Relaxed structures: P-3m1 Ge2Sb2Te5(0001) on Fd-3m Si(110)

5 cells of Ge2Sb2Te5(0001) on 4 of Si(110), with [1-100] along [1-10]; the film is strained by +4.5% and +2.4% in the plane and −3.3% along its normal. The learned potential PET-MAD placed the film on the substrate, for up to three pairs of terminations. DFT then relaxed up to 6 Å on each side of the interface, with the rest of the substrate held and the rest of the film rigid, and the same atoms of each slab alone.

The interface (20 Ge, 8 H, 20 Sb, 96 Si and 50 Te atoms), relaxed in r2SCAN+rVV10:
194
Lattice="-7.6806 0 0 -3.8403 -10.862 0 0 0 69.12" pbc="T T F"
H -7.673 -8.639 6.918
H -3.832 -8.639 6.918
H -9.589 -6.282 6.918
H -5.749 -6.282 6.918
H -7.673 -3.208 6.918
H -3.832 -3.208 6.918
H -5.749 -0.851 6.918
H -1.909 -0.851 6.918
Si -9.593 -10.842 8.133
Si -5.753 -10.842 8.133
Si -7.672 -9.507 8.134
Si -3.832 -9.507 8.134
Si -5.753 -5.411 8.133
Si -1.913 -5.411 8.133
Si -7.672 -4.076 8.134
Si -3.832 -4.076 8.134
Si -7.675 -8.139 10.034
Si -3.834 -8.139 10.034
Si -9.594 -6.785 10.033
Si -5.754 -6.785 10.033
Si -7.675 -2.708 10.034
Si -3.835 -2.708 10.034
Si -5.754 -1.354 10.033
Si -1.913 -1.354 10.033
Si -9.598 -10.858 11.948
Si -5.758 -10.858 11.948
Si -7.677 -9.503 11.946
Si -3.836 -9.503 11.946
Si -9.598 -5.427 11.948
Si -5.758 -5.427 11.948
Si -7.677 -4.072 11.946
Si -3.836 -4.072 11.946
Si -7.681 -8.146 13.861
Si -3.84 -8.146 13.861
Si -9.601 -6.789 13.861
Si -5.76 -6.789 13.861
Si -7.681 -2.716 13.861
Si -3.84 -2.716 13.861
Si -5.76 -1.358 13.861
Si -1.92 -1.358 13.861
Si -7.681 -9.504 15.781
Si -3.84 -9.504 15.781
Si -5.76 -5.431 15.781
Si -1.92 -5.431 15.781
Si -7.681 -4.073 15.781
Si -3.84 -4.073 15.781
Si -5.76 0 15.781
Si -1.92 0 15.781
Si -7.681 -8.146 17.701
Si -3.84 -8.146 17.701
Si -9.601 -6.789 17.701
Si -5.76 -6.789 17.701
Si -7.681 -2.716 17.701
Si -3.84 -2.716 17.701
Si -5.76 -1.358 17.701
Si -1.92 -1.358 17.701
Si -7.681 -9.504 19.621
Si -3.84 -9.504 19.621
Si -5.76 -5.431 19.621
Si -1.92 -5.431 19.621
Si -7.681 -4.073 19.621
Si -3.84 -4.073 19.621
Si -5.76 0 19.621
Si -1.92 0 19.621
Si -7.681 -8.146 21.542
Si -3.84 -8.146 21.542
Si -9.601 -6.789 21.542
Si -5.76 -6.789 21.542
Si -7.681 -2.716 21.542
Si -3.84 -2.716 21.542
Si -5.76 -1.358 21.542
Si -1.92 -1.358 21.542
Si -7.681 -9.504 23.462
Si -3.84 -9.504 23.462
Si -5.76 -5.431 23.462
Si -1.92 -5.431 23.462
Si -7.681 -4.073 23.462
Si -3.84 -4.073 23.462
Si -5.76 0 23.462
Si -1.92 0 23.462
Si -5.789 -6.825 25.316
Si -3.806 -2.682 25.336
Si -5.751 -1.377 25.349
Si -7.701 -8.173 25.425
Si -3.868 -8.15 25.361
Si -9.621 -6.788 25.428
Si -7.678 -2.732 25.422
Si -1.899 -1.324 25.455
Si -9.603 -10.834 27.213
Si -3.866 -9.532 27.25
Si -5.705 -5.471 27.181
Si -3.87 -4.03 27.222
Si -7.647 -4.136 27.338
Si -7.663 -9.498 27.403
Si -1.938 -5.403 27.37
Si -1.953 -0.065 27.501
Si -5.557 -6.803 29.084
Si -6.049 -1.293 29.09
Si -3.625 -8.217 29.157
Si -4.147 -2.74 29.169
Si -7.552 -8.019 29.272
Si -9.5 -6.744 29.326
Si -7.787 -2.843 29.297
Si -2.091 -1.612 29.431
Te -10.736 -10.231 30.724
Te -4.923 -4.766 30.67
Te -6.845 -8.657 31.602
Te -9.665 -5.78 31.791
Sb -7.065 -2.931 31.845
Te -1.969 -1.353 32.064
Sb -8.87 -9.778 33.312
Sb -7.211 -5.526 33.303
Sb -3.655 -8.189 33.44
Sb -3.517 -3.416 33.359
Te -4.09 -10.38 35.33
Te -4.125 -6.079 35.365
Te -8.009 -8.093 35.486
Te -8.038 -3.843 35.465
Te -4.151 -1.667 35.504
Ge -9.471 -10.25 37.024
Ge -5.63 -8.078 37.024
Ge -9.471 -5.905 37.024
Ge -5.63 -3.733 37.024
Ge -1.79 -1.56 37.024
Te -6.713 -10.387 38.717
Te -10.553 -8.214 38.717
Te -6.713 -6.042 38.717
Te -2.872 -3.869 38.717
Te -6.713 -1.697 38.717
Ge -4.356 -10.256 40.396
Ge -8.197 -8.084 40.396
Ge -4.356 -5.911 40.396
Ge -8.197 -3.739 40.396
Ge -4.356 -1.567 40.396
Te -9.298 -10.376 42.024
Te -5.457 -8.204 42.024
Te -9.298 -6.031 42.024
Te -5.457 -3.859 42.024
Te -1.617 -1.687 42.024
Sb -6.865 -10.313 43.988
Sb -3.025 -8.141 43.988
Sb -6.865 -5.968 43.988
Sb -3.025 -3.796 43.988
Sb -6.865 -1.624 43.988
Te -4.207 -10.37 45.622
Te -8.047 -8.198 45.622
Te -4.207 -6.025 45.622
Te -8.047 -3.853 45.622
Te -4.207 -1.681 45.622
Te -9.285 -10.364 48.564
Te -5.445 -8.191 48.564
Te -9.285 -6.019 48.564
Te -5.445 -3.846 48.564
Te -1.604 -1.674 48.564
Sb -6.829 -10.284 50.202
Sb -2.989 -8.111 50.202
Sb -6.829 -5.939 50.202
Sb -2.989 -3.767 50.202
Sb -6.829 -1.594 50.202
Te -4.17 -10.381 52.164
Te -8.01 -8.208 52.164
Te -4.17 -6.036 52.164
Te -8.01 -3.863 52.164
Te -4.17 -1.691 52.164
Ge -9.471 -10.25 53.788
Ge -5.63 -8.078 53.788
Ge -9.471 -5.905 53.788
Ge -5.63 -3.733 53.788
Ge -1.79 -1.56 53.788
Te -6.713 -10.387 55.481
Te -10.553 -8.214 55.481
Te -6.713 -6.042 55.481
Te -2.872 -3.869 55.481
Te -6.713 -1.697 55.481
Ge -4.356 -10.256 57.16
Ge -8.197 -8.084 57.16
Ge -4.356 -5.911 57.16
Ge -8.197 -3.739 57.16
Ge -4.356 -1.567 57.16
Te -9.285 -10.38 58.822
Te -5.444 -8.208 58.822
Te -9.285 -6.036 58.822
Te -5.444 -3.863 58.822
Te -1.604 -1.691 58.822
Sb -6.884 -10.325 60.782
Sb -3.044 -8.152 60.782
Sb -6.884 -5.98 60.782
Sb -3.044 -3.808 60.782
Sb -6.884 -1.635 60.782
Te -4.208 -10.386 62.425
Te -8.049 -8.213 62.425
Te -4.208 -6.041 62.425
Te -8.049 -3.869 62.425
Te -4.208 -1.696 62.425

The strained slab of P-3m1 Ge2Sb2Te5(0001) alone (20 Ge, 20 Sb and 50 Te atoms), relaxed in r2SCAN+rVV10:
90
Lattice="-7.6806 0 0 -3.8403 -10.862 0 0 0 44.8" pbc="T T F"
Te -9.77 -10.48 7.08
Te -5.929 -8.307 7.08
Te -9.77 -6.135 7.08
Te -5.929 -3.963 7.08
Te -2.089 -1.79 7.08
Sb -7.346 -10.386 8.722
Sb -3.506 -8.213 8.722
Sb -7.346 -6.041 8.722
Sb -3.506 -3.869 8.722
Sb -7.346 -1.696 8.722
Te -4.677 -10.486 10.69
Te -8.517 -8.314 10.69
Te -4.677 -6.141 10.69
Te -8.517 -3.969 10.69
Te -4.677 -1.797 10.69
Ge -10.025 -10.34 12.327
Ge -6.185 -8.167 12.327
Ge -2.344 -5.995 12.327
Ge -6.185 -3.823 12.327
Ge -2.344 -1.65 12.327
Te -7.267 -10.476 14.02
Te -3.426 -8.304 14.02
Te -7.267 -6.132 14.02
Te -3.426 -3.959 14.02
Te -7.267 -1.787 14.02
Ge -4.911 -10.346 15.7
Ge -8.751 -8.174 15.7
Ge -4.911 -6.001 15.7
Ge -8.751 -3.829 15.7
Ge -4.911 -1.656 15.7
Te -9.852 -10.466 17.327
Te -6.012 -8.293 17.327
Te -2.171 -6.121 17.327
Te -6.012 -3.949 17.327
Te -2.171 -1.776 17.327
Sb -7.42 -10.403 19.291
Sb -3.579 -8.231 19.291
Sb -7.42 -6.058 19.291
Sb -3.579 -3.886 19.291
Sb -7.42 -1.713 19.291
Te -4.761 -10.46 20.925
Te -8.602 -8.287 20.925
Te -4.761 -6.115 20.925
Te -8.602 -3.943 20.925
Te -4.761 -1.77 20.925
Te -9.839 -10.453 23.867
Te -5.999 -8.281 23.867
Te -9.839 -6.108 23.867
Te -5.999 -3.936 23.867
Te -2.158 -1.764 23.867
Sb -7.383 -10.373 25.506
Sb -3.543 -8.201 25.506
Sb -7.383 -6.029 25.506
Sb -3.543 -3.856 25.506
Sb -7.383 -1.684 25.506
Te -4.724 -10.47 27.468
Te -8.565 -8.298 27.468
Te -4.724 -6.125 27.468
Te -8.565 -3.953 27.468
Te -4.724 -1.781 27.468
Ge -10.025 -10.34 29.091
Ge -6.185 -8.167 29.091
Ge -2.344 -5.995 29.091
Ge -6.185 -3.823 29.091
Ge -2.344 -1.65 29.091
Te -7.267 -10.476 30.784
Te -3.426 -8.304 30.784
Te -7.267 -6.132 30.784
Te -3.426 -3.959 30.784
Te -7.267 -1.787 30.784
Ge -4.911 -10.346 32.464
Ge -8.751 -8.174 32.464
Ge -4.911 -6.001 32.464
Ge -8.751 -3.829 32.464
Ge -4.911 -1.656 32.464
Te -9.839 -10.47 34.126
Te -5.999 -8.298 34.126
Te -9.839 -6.125 34.126
Te -5.999 -3.953 34.126
Te -2.158 -1.78 34.126
Sb -7.438 -10.414 36.086
Sb -3.598 -8.242 36.086
Sb -7.438 -6.07 36.086
Sb -3.598 -3.897 36.086
Sb -7.438 -1.725 36.086
Te -4.763 -10.476 37.728
Te -8.603 -8.303 37.728
Te -4.763 -6.131 37.728
Te -8.603 -3.958 37.728
Te -4.763 -1.786 37.728
